Relaxed point defects in ZrBe2 (P6/mmm)

Each is one defect in a periodic cell, named by the atoms that it adds and removes. Nearby atoms may have rearranged, and its site needn't be the most stable one. Unless it was free, the lattice is the bulk crystal's, which may come from another functional.

One Zr vacancy (Be32Zr15), relaxed in r2SCAN:
47
Lattice="-5.7237 3.3046 6.4941 5.7237 -3.3046 6.4941 3.8158 6.6092 -6.4941" pbc="T T T"
Zr 1.908 3.305 -3.247
Be 3.812 4.403 -1.608
Be 1.907 5.503 -1.608
Zr 1.914 3.314 0
Zr 5.745 3.36 0
Zr 0.038 6.655 0
Be 5.728 1.103 1.472
Be 3.812 2.201 1.472
Be 0.001 4.402 1.472
Be -1.908 5.512 1.472
Be 3.812 4.403 1.608
Be 1.907 5.503 1.608
Be 1.915 1.096 1.723
Be -0.008 2.206 1.723
Be 7.625 2.209 1.723
Be -1.9 7.707 1.723
Zr 3.866 0.087 3.247
Zr 5.674 3.218 3.247
Zr 1.908 3.305 3.247
Zr -1.858 3.392 3.247
Zr -0.05 6.522 3.247
Zr 0 0 3.28
Be 3.764 -2.173 4.586
Be -3.764 2.173 4.586
Be 1.902 -1.098 4.785
Be 5.715 -1.098 4.771
Be -1.902 1.098 4.785
Be -3.809 4.401 4.771
Be 3.824 4.403 4.771
Be 1.901 5.513 4.771
Be 1.909 1.106 4.887
Be 0.004 2.206 4.887
Be 5.724 1.097 5.022
Be 3.815 2.207 5.022
Be 0.004 4.408 5.022
Be -1.912 5.506 5.022
Zr 0 0 6.494
Zr 3.778 -0.046 6.494
Zr -1.929 3.249 6.494
Zr 1.902 3.295 6.494
Be 1.909 1.106 8.102
Be 0.004 2.206 8.102
Be 1.902 -1.098 8.203
Be -1.902 1.098 8.203
Be 3.764 -2.173 8.402
Be -3.764 2.173 8.402
Zr 0 0 9.708

One Be vacancy (Be31Zr16), relaxed in r2SCAN:
47
Lattice="-5.7237 3.3046 6.4941 5.7237 -3.3046 6.4941 3.8158 6.6092 -6.4941" pbc="T T T"
Be 3.808 4.411 -1.624
Be 1.925 5.498 -1.624
Zr 0.007 0.035 0.007
Zr 1.881 3.281 0.007
Zr 5.727 3.299 -0.025
Zr 0.007 6.609 -0.025
Zr 3.819 6.592 0.007
Be 1.993 1.052 1.624
Be 5.724 1.106 1.624
Be 3.814 2.215 1.624
Be 7.65 2.203 1.624
Be 3.807 4.392 1.624
Be 7.546 4.352 1.624
Be 0.004 4.507 1.624
Be -1.904 5.494 1.624
Be 1.917 5.492 1.624
Be -1.9 7.725 1.624
Be 1.904 7.708 1.624
Be -0.011 8.808 1.624
Zr 0.007 0.035 3.24
Zr -1.875 3.286 3.249
Zr 1.881 3.281 3.24
Zr -3.8 6.615 3.24
Zr 3.819 6.592 3.24
Zr 3.808 0.004 3.256
Zr 5.727 3.299 3.272
Zr 0.007 6.609 3.272
Be 5.731 -1.106 4.746
Be -3.806 4.401 4.838
Be 3.823 -2.203 4.859
Be 1.905 -1.098 4.876
Be -1.901 1.102 4.882
Be 1.918 1.096 4.903
Be 5.727 1.095 4.859
Be -3.819 2.207 4.865
Be 3.811 2.204 4.876
Be 0.004 4.4 4.882
Be 3.808 4.411 4.871
Be -1.913 5.508 4.865
Be 1.925 5.498 4.871
Be 0.008 2.199 4.995
Zr 3.848 -0.019 6.492
Zr -1.916 3.309 6.486
Zr 1.924 3.31 6.501
Be 1.922 -1.098 8.118
Be 1.928 1.09 8.118
Be 0.009 2.198 8.118
